Relaxed structures: amorphous Hf53Ba35Zr12 oxide

A learned potential made each cell by melting and quenching, and DFT then relaxed it at 0 K.

A cell of the glass, with its volume free (Ba13Hf20O63Zr5), relaxed in r2SCAN+rVV10:
101
Lattice="11.7427 0 0 0 11.7427 0 0 0 11.7427" pbc="T T T"
O 10.148 5.446 0.357
O 4.493 8.533 0.385
O 1.37 9.419 0.481
O 11.316 11.512 0.565
Ba 11.418 3.136 0.862
O 2.202 0.837 1.007
Ba 7.484 5.262 1.303
O 8.382 9.793 1.535
O 5.511 1.562 1.61
Ba 0.146 7.23 1.572
Ba 5.914 10.841 1.616
O 9.308 1.535 1.676
Hf 3.589 2.164 1.883
O 2.484 6.435 1.961
Zr 1.053 10.927 2.033
O 4.31 4.067 2.29
O 1.873 3.261 2.374
O 2.961 10.366 2.642
O 0.074 9.477 2.901
Ba 4.385 8.005 2.96
Hf 2.772 5.021 3.238
O 8.827 4.008 3.517
Hf 9.26 1.939 3.589
O 1.001 0.463 3.729
O 11.136 2.844 3.691
O 3.361 1.537 3.839
O 10.475 6.698 3.755
O 6.456 6.568 3.857
Ba 9.479 9.123 3.856
Ba 6.062 3.567 4.09
O 0.883 4.899 4.135
O 5.287 11.123 4.225
Hf 1.417 2.613 4.341
Zr 10.543 4.831 4.355
Zr 3.367 11.182 4.411
O 7.53 1.695 4.469
O 3.639 6.158 4.626
O 9.912 0.315 4.676
Ba 1.214 7.754 5.033
O 3.475 9.235 5.235
O 2.9 3.674 5.346
Hf 11.725 0.117 5.463
O 11.517 9.832 5.646
Hf 6.205 6.664 5.771
Ba 7.133 11.495 5.924
O 0.501 2.007 6.019
O 2.137 11.52 6.159
O 5.67 4.791 6.284
O 6.17 8.744 6.252
O 10.366 4.736 6.359
O 8.853 9.583 6.404
Hf 3.502 5.211 6.647
O 8.095 6.757 6.571
O 4.451 7.007 6.989
O 11.28 7.611 7.005
Hf 4.212 9.003 7.074
Ba 4.008 1.845 7.171
O 1.847 6.154 7.277
Zr 10.573 9.518 7.387
Hf 9.823 6.231 7.523
O 11.443 11.515 7.601
O 2.239 9.043 7.67
O 4.578 10.97 7.685
Hf 7.593 8.621 7.769
Hf 1.604 10.997 8.064
O 3.772 4.175 8.317
O 7.214 10.45 8.414
Ba 11.605 2.788 8.493
Hf 1.13 7.45 8.583
O 2.212 1.089 8.66
O 9.329 8.105 8.708
O 6.505 7.309 8.803
Ba 6.441 4.623 8.971
O 0.127 9.324 9.012
O 8.965 5.315 9.083
O 11.387 6.235 9.291
O 5.594 1.309 9.4
O 4.491 9.031 9.431
Hf 5.607 11.008 9.485
O 2.219 7.619 10.244
O 1.681 10.907 10.194
O 10.123 1.995 10.529
Hf 9.762 6.49 10.527
O 9.671 10.653 10.495
Hf 5.814 7.749 10.609
Zr 2.506 1.211 10.74
O 1.336 2.791 10.67
Ba 3.054 4.999 10.946
O 6.67 9.654 10.885
Hf 11.624 10.02 10.924
Hf 3.11 9.364 11.01
O 4.18 11.229 11.019
O 5.377 5.921 11.09
O 6.993 3.509 11.304
O 7.912 7.293 11.298
O 7.365 0.439 11.416
Hf 5.987 1.918 11.366
O 10.494 8.319 11.374
O 3.947 2.488 11.474
Hf 8.534 9.263 11.459
Hf 9.377 0.65 11.613

A cell of the glass, with its volume free (Ba13Hf20O61Zr4), relaxed in r2SCAN+rVV10:
98
Lattice="11.5426 0 0 0 11.5426 0 0 0 11.5426" pbc="T T T"
O 8.929 4.194 0.246
Ba 10.762 6.335 0.212
Ba 2.751 1.171 0.34
Ba 6.569 5.656 0.294
O 6.288 10.837 0.282
O 5.134 2.536 0.386
O 0.215 2.627 0.445
O 1.251 10.365 0.464
O 7.935 1.54 0.599
Hf 9.744 2.41 0.85
O 4.539 7.391 0.885
O 7.175 8.12 0.921
O 3.818 10.585 1.214
Hf 5.376 9.288 1.324
O 3.31 4.855 1.523
Hf 10.906 10.523 1.69
O 10.049 0.829 2.248
Hf 4.888 3.293 2.2
O 8.218 6.027 2.411
O 0.545 8.851 2.431
O 9.295 9.581 2.447
Hf 2.367 9.976 2.391
O 3.339 2.277 2.701
O 9.89 3.379 2.672
O 11.184 5.909 2.692
Hf 3.826 6.582 2.676
Ba 7.474 0.288 2.764
Ba 1.248 3.781 2.83
Zr 7.949 8.065 2.829
O 0.875 11.433 2.802
O 3.78 8.602 2.925
O 5.4 5.235 3.018
O 6.38 9.569 3
O 6.089 2.325 3.333
O 2.012 6.591 3.582
Zr 9.55 5.296 3.67
Hf 0.172 7.54 3.943
O 9.689 7.439 4.112
Zr 10.253 1.842 4.193
O 2.866 10.796 4.207
O 6.855 7.539 4.501
O 0.726 1.904 4.932
O 4.187 6.621 4.885
Hf 0.951 11.278 4.881
Ba 4.307 1.483 4.978
O 2.487 4.141 5.017
Zr 6.041 5.773 5.019
O 10.481 11.502 4.965
O 10.025 3.717 5.129
O 8.471 1.626 5.156
Ba 4.828 9.179 5.309
O 8.123 5.397 5.378
O 0.47 9.233 5.364
O 0.369 6.332 5.576
Hf 2.364 6.089 5.725
O 6.092 3.744 5.839
Hf 8.065 3.426 5.877
Ba 9.134 9.373 5.872
Hf 1.48 3.17 6.533
O 7.079 10.657 6.609
O 1.638 11.28 6.775
O 2.391 7.807 6.995
O 6.041 6.287 7.059
O 4.313 11.216 7.057
O 2.995 2.174 7.235
O 2.068 4.929 7.399
Hf 1.124 9.378 7.423
Hf 7.91 6.084 7.646
O 9.16 7.508 7.56
O 8.536 4.02 7.706
Ba 9.573 0.806 7.833
O 0.057 2.691 7.842
Ba 11.517 6.258 8.203
O 10.97 10.356 8.17
Hf 5.974 10.906 8.195
Hf 2.94 0.432 8.328
Ba 4.884 3.755 8.337
O 5.842 9.168 9.001
O 2.363 10.136 8.956
O 0.588 8.47 9.333
O 7.417 0.193 9.354
O 4.63 0.781 9.488
Ba 3.631 7.912 9.532
O 8.021 5.823 9.623
O 1.144 0.765 9.682
O 6.956 2.938 9.808
Hf 8.753 3.849 9.831
O 10.797 4.524 9.816
Hf 0.309 2.763 9.891
O 4.458 5.482 10.102
Hf 0.46 10.342 10.132
O 9.856 2.104 10.176
O 2.283 3.307 10.153
Ba 8.105 9.353 10.387
Hf 6.441 1.214 10.88
O 1.569 6.243 10.855
Hf 2.904 4.924 11.089
O 10.314 10.423 11.284

A cell of the glass, with its volume free (Ba13Hf20O63Zr5), relaxed in r2SCAN+rVV10:
101
Lattice="11.6103 0 0 0 11.6103 0 0 0 11.6103" pbc="T T T"
Hf 8.961 8.918 0.123
Ba 2.107 5.977 0.176
O 3.482 8.773 0.173
O 7.323 4.341 0.335
O 8.695 1.099 0.407
Hf 6.819 11.599 0.528
O 10.878 4.873 0.574
Ba 11.387 1.191 0.868
O 8.534 7.023 0.905
O 6.274 1.879 1.012
O 1.305 10.444 1.002
O 2.011 2.718 1.058
Hf 3.332 10.426 1.432
O 8.009 10.161 1.478
O 5.366 10.693 1.746
Zr 10.411 6.429 1.767
O 0.676 7.219 1.916
O 10.144 8.722 2.094
Ba 8.32 3.073 2.28
Zr 0.569 9.226 2.438
Ba 5.977 8.166 2.453
Hf 2.944 2.219 2.731
O 2.876 8.978 2.835
O 11.078 11.044 2.835
O 2.961 0.26 2.993
Hf 9.175 10.49 3.105
O 4.648 2.976 3.187
O 8.198 0.598 3.42
O 10.003 5.692 3.492
Ba 5.596 0.587 3.916
O 8.019 9.082 3.941
O 10.159 2.28 4.221
O 1.897 2.844 4.209
O 4.527 7.035 4.44
Hf 2.578 7.782 4.546
O 0.823 8.965 4.461
Ba 0.687 0.46 4.899
O 1.724 6.084 4.944
Ba 4.064 4.599 4.982
Ba 11.55 4.088 5.343
Ba 10.137 7.668 5.271
O 9.611 10.717 5.348
Hf 8.927 1.229 5.357
O 5.467 9.558 5.524
Hf 7.447 9.647 5.738
O 7.166 0.081 5.904
O 7.215 7.569 5.97
O 4.592 1.357 6.189
O 7.653 2.565 6.172
Hf 5.303 7.629 6.417
O 3.151 8.12 6.434
Ba 3.334 10.582 6.83
O 10.258 1.257 6.904
O 1.503 1.982 7.032
O 5.336 5.725 7.082
O 0.597 11.105 7.315
Hf 3.412 2.355 7.386
O 10.147 6.406 7.357
Zr 6.562 1.374 7.529
O 3.063 4.32 7.543
Ba 8.025 4.81 7.504
O 8.475 9.341 7.498
Zr 10.262 10.682 7.507
Ba 1.519 6.396 7.695
O 5.331 3.003 8.116
O 11.237 3.759 8.148
O 11.039 8.88 8.118
O 5.635 11.147 8.168
O 8.104 0.124 8.31
Hf 0.013 1.759 8.408
O 5.742 8.394 8.388
Hf 4.611 4.912 8.774
O 3.476 1.278 9.025
Hf 7.177 9.89 8.989
Hf 10.113 7.39 9.116
O 10.516 0.057 9.302
O 7.697 2.592 9.266
O 3.463 9.792 9.274
O 6.433 5.013 9.606
O 3.617 6.531 9.561
O 0.135 6.383 9.794
O 9.207 5.549 9.859
Hf 4.496 11.385 9.918
Hf 8.865 1.067 10
O 8.19 8.024 9.982
Ba 1.005 10.059 10.008
O 1.119 1.195 10.083
Hf 10.994 4.437 10.105
O 10.367 2.464 10.213
Hf 4.615 8.218 10.226
O 6.226 0.908 10.348
O 1.424 3.944 10.29
O 4.335 3.585 10.574
O 8.293 10.598 10.603
O 5.826 9.965 10.689
Zr 2.582 2.369 10.765
Hf 6.297 3.003 10.804
O 10.666 8.59 10.923
Hf 7.495 6.081 10.959
O 5.864 7.175 11.453
O 3.49 0.377 11.582

A cell of the glass, with its volume free (Ba14Hf20O62Zr4), relaxed in r2SCAN+rVV10:
100
Lattice="11.6629 0 0 0 11.6629 0 0 0 11.6629" pbc="T T T"
O 11.456 10.888 0.088
Ba 3.825 6.161 0.22
Hf 7.365 7.641 0.28
Hf 3.129 1.797 0.695
O 8.719 10.762 0.663
O 10.538 8.42 0.885
Ba 1.639 9.368 0.912
Hf 8.999 1.155 1.149
O 2.497 0.058 1.316
O 0.22 5.577 1.362
O 1.686 2.942 1.522
O 6.123 6.493 1.588
Ba 6.123 3.726 1.933
Ba 4.861 10.74 1.898
O 7.973 8.383 2.081
O 4.51 1.774 2.188
O 8.529 2.725 2.23
Ba 9.498 5.166 2.262
Hf 9.735 9.712 2.483
Hf 1.307 4.525 2.587
O 9.809 0.138 2.737
O 3.188 5.231 2.661
O 0.061 9.817 3.075
O 2.435 7.983 3.232
Ba 0.927 0.775 3.308
Hf 6.559 7.342 3.345
O 10.429 7.55 3.645
O 5.663 9.085 3.584
O 11.476 3.748 3.727
O 6.407 0.112 3.801
O 7.991 6.07 4.03
O 3.471 11.545 4.099
Hf 4.728 1.449 4.205
Zr 0.586 8.198 4.177
O 6.231 2.878 4.267
Zr 3.219 6.483 4.3
O 8.896 9.649 4.35
Ba 8.687 1.586 4.596
O 1.22 5.865 4.57
O 5.233 6.394 4.604
O 3.095 2.597 4.796
Hf 6.933 10.165 4.839
Zr 9.13 7.494 5.229
O 7.119 8.056 5.425
Hf 11.511 4.511 5.575
Ba 6.931 4.579 5.791
O 0.256 0.377 5.888
O 10.009 5.716 5.948
O 3.318 7.7 5.936
O 0.57 8.843 5.971
Ba 2.719 10.54 6.126
O 10.508 2.894 6.201
O 5.463 9.932 6.267
O 7.677 11.465 6.312
O 4.923 1.368 6.393
Hf 5.247 7.861 6.474
Hf 3.431 2.793 6.734
O 4.326 4.6 6.663
O 1.332 3.691 6.839
O 9.389 8.222 6.995
Hf 0.348 1.848 7.139
Ba 10.26 10.449 7.19
Hf 6.024 11.618 7.489
O 6.216 6.382 7.56
O 2.295 1.401 7.807
O 4.419 8.243 8.248
O 4.239 11.073 8.38
Hf 4.947 5.075 8.521
Ba 1.827 7.891 8.555
O 4.288 3.048 8.724
Ba 8.574 6.914 8.828
O 6.702 10.167 8.821
O 11.048 2.011 8.86
O 0.836 11.114 9.044
O 6.715 1.095 9.05
O 3.347 5.725 9.363
Hf 2.744 0.072 9.525
O 6.497 4.183 9.604
Ba 1.522 3.961 9.796
O 10.875 8.188 9.822
Hf 5.018 9.373 9.775
O 9.57 11.286 9.777
Ba 9.084 3.391 9.898
O 10.923 5.222 9.984
Hf 5.521 2.42 10.182
Hf 11.458 0.678 10.382
O 3.117 9.845 10.382
Hf 7.502 11.2 10.448
O 8.21 8.924 10.583
O 4.202 0.941 10.74
O 1.646 1.501 10.687
O 5.678 7.67 10.755
O 1.468 7.062 11.048
Hf 10.08 9.616 10.951
Zr 11.242 6.687 11.285
O 5.972 10.357 11.336
O 7.355 1.443 11.507
O 10.348 1.929 11.616
O 4.397 3.432 11.581
O 8.7 6.245 11.566

A cell of the glass, with its volume free (Ba13Hf20O63Zr5), relaxed in r2SCAN+rVV10:
101
Lattice="11.7456 0 0 0 11.7456 0 0 0 11.7456" pbc="T T T"
O 0.62 0.69 0.491
O 4.898 5.759 0.473
O 11.149 7.72 0.515
Hf 5.578 7.636 0.846
O 4.147 9.055 0.865
Ba 3.178 0.403 1.187
O 2.316 6.911 1.535
Hf 3.321 5.118 1.553
Ba 0.062 3.082 1.742
O 7.28 7.925 1.747
Ba 10.834 10.762 1.667
O 1.382 9.453 1.753
O 2.802 3.101 2.025
Hf 0.398 7.542 2.139
O 5.602 11.201 2.092
O 6.469 2.418 2.402
Hf 3.062 8.777 2.572
O 11.676 5.701 2.823
O 4.671 7.44 2.902
O 4.864 4.507 3.023
O 8.592 4.235 3.203
O 10.717 8.517 3.243
Ba 8.885 6.679 3.303
Hf 6.029 0.781 3.392
O 7.907 0.14 3.54
O 3.777 1.039 3.619
O 10.201 1.775 3.556
O 2.791 5.296 3.687
Hf 6.675 3.827 3.791
Zr 3.302 3.072 3.956
O 1.697 7.899 4.002
Ba 6.401 9.32 4.036
O 3.437 10.02 4.204
O 1.234 3.349 4.388
O 6.544 5.852 4.532
Hf 4.55 6.117 4.456
Zr 9.716 3.362 4.648
Hf 0.918 5.298 4.572
O 11.07 11.089 4.563
Hf 9.319 0.27 4.889
O 5.287 2.749 4.952
Hf 10.675 9.205 5.081
O 8.754 9.914 5.119
O 5.664 11.488 5.284
O 10.826 4.877 5.354
Hf 3.699 0.18 5.478
O 7.824 3.208 5.481
O 4.022 7.606 5.716
Zr 2.388 8.907 5.728
O 2.96 2.076 5.907
O 9.502 7.616 5.948
O 9.916 1.904 6.14
O 4.307 4.962 6.284
O 1.66 5.988 6.279
O 0.425 8.815 6.329
O 2.286 10.92 6.515
O 8.14 0.282 6.653
O 6.513 9.329 6.809
Ba 0.57 1.702 6.873
Hf 4.55 3.004 7.027
Ba 7.128 5.592 7.083
Hf 8.508 8.992 7.068
O 4.722 0.888 7.283
O 10.149 10.12 7.361
Hf 8.22 2.336 7.454
Hf 3.287 6.513 7.503
Hf 6.316 11.367 7.484
Ba 11.208 6.323 7.613
O 2.465 8.356 7.738
O 6.357 3.231 7.85
O 9.089 4.12 7.936
Hf 0.498 9.771 8.283
O 5.064 6.934 8.419
O 7.92 7.565 8.413
O 3.492 3.377 8.701
O 11.486 11.689 8.696
O 7.324 0.901 8.842
O 7.876 10.082 8.834
Zr 9.332 11.514 8.827
O 9.714 1.853 8.928
Hf 6.119 8.536 8.883
O 5.257 10.384 8.951
O 2.223 5.911 9.058
O 11.35 8.344 9.216
Ba 3.24 0.378 9.334
O 1.105 2.169 9.564
O 11.554 4.714 9.634
Zr 1.808 4.104 9.818
O 1.696 10.224 9.776
Hf 9.817 3.784 9.855
Hf 11.452 1.041 10.546
Ba 5.837 3.478 10.712
O 8.448 4.857 10.687
Ba 9.088 7.441 10.84
Ba 1.838 7.96 10.775
O 6.364 8.31 10.843
O 9.798 11.431 10.787
O 4.805 1.204 11.165
O 10.51 2.601 11.35
Ba 6.586 11.24 11.353
O 2.262 4.501 11.667

A cell of the glass, with its volume free (Ba13Hf20O61Zr4), relaxed in r2SCAN+rVV10:
98
Lattice="11.5595 0 0 0 11.5595 0 0 0 11.5595" pbc="T T T"
Ba 7.974 1.856 0.271
O 10.405 10.519 0.471
O 4.719 11.408 0.542
O 9.51 7.636 0.692
Zr 8.483 9.417 0.718
O 3.322 6.253 0.847
Ba 1.857 10.689 0.788
Hf 4.233 1.861 0.952
O 6.431 9.075 0.984
Ba 7.803 5.597 1.238
O 10.541 1.633 1.432
Hf 4.661 7.733 1.397
O 0.398 7.805 1.567
O 7.921 11.243 1.627
Hf 1.559 6.16 1.848
O 0.941 4.165 1.908
O 3.798 3.516 1.981
Hf 5.885 10.83 2.12
O 5.829 1.389 2.249
Hf 10.056 11.524 2.299
O 2.658 1.168 2.411
O 5.862 6.704 2.384
O 4.275 9.467 2.48
O 9.404 9.429 2.736
O 7.707 3.26 2.754
Zr 2.138 3.054 3.029
Hf 10.436 7.697 2.999
O 0.276 10.866 2.964
O 2.975 7.235 3.139
Ba 10.215 3.556 3.314
O 9.19 6.149 3.346
O 0.487 6.244 3.637
Ba 5.238 4.673 3.707
Hf 7.193 1.642 3.803
O 9.135 0.958 3.863
O 6.455 11.256 4.053
Hf 3.473 8.93 4.348
Hf 1.286 0.189 4.384
O 2.721 4.396 4.402
O 0.886 2.15 4.457
O 3.013 10.82 4.765
O 10.245 7.944 4.939
Hf 2.005 6.28 5
O 6.193 2.673 5.261
Hf 8.92 6.377 5.408
O 5.087 8.95 5.422
Ba 8.928 10.222 5.384
O 1.993 8.226 5.508
O 6.929 5.517 5.695
O 4.071 6.346 5.65
O 9.144 4.204 5.785
O 7.713 7.925 5.883
O 0.244 11.287 5.911
Hf 5.812 7.245 6.159
Ba 5.074 11.541 6.357
O 1.072 5.401 6.536
Hf 7.426 3.626 6.605
O 8.089 1.581 6.679
Ba 10.945 2.051 6.869
Ba 3.26 3.955 7.105
O 9.822 6.472 7.205
Ba 1.183 9.514 7.662
O 7.033 10.542 7.705
O 5.812 4.459 7.987
O 9.799 10.838 8.023
O 1.582 2.237 8.079
Hf 11.45 5.813 8.09
O 5.832 7.559 8.106
Hf 8.165 0.488 8.346
O 4.311 1.948 8.401
O 3.321 10.864 8.424
Ba 8.567 8.356 8.512
O 7.899 3.302 8.663
O 10.833 4.054 8.761
O 1.235 6.959 8.989
Hf 2.567 0.985 9.165
Zr 5.812 2.765 9.352
O 3.69 5.362 9.36
Hf 5.552 6.094 9.361
O 6.657 0.993 9.618
Hf 9.076 4.67 9.679
O 10.941 9.011 9.659
O 9.553 1.192 9.804
O 10.191 6.389 9.812
O 0.813 0.055 9.896
Ba 5.466 10.071 9.888
Hf 10.473 10.978 10.024
O 7.361 5.761 10.119
O 8.332 10.122 10.416
Hf 2.67 6.721 10.491
O 4.789 7.456 10.771
Zr 11.351 7.632 11.028
O 1.926 8.499 11.006
O 2.819 1.671 11.052
Ba 0.279 2.926 11.086
O 5.5 3.008 11.268
O 9.373 4.006 11.423
O 0.987 5.896 11.394
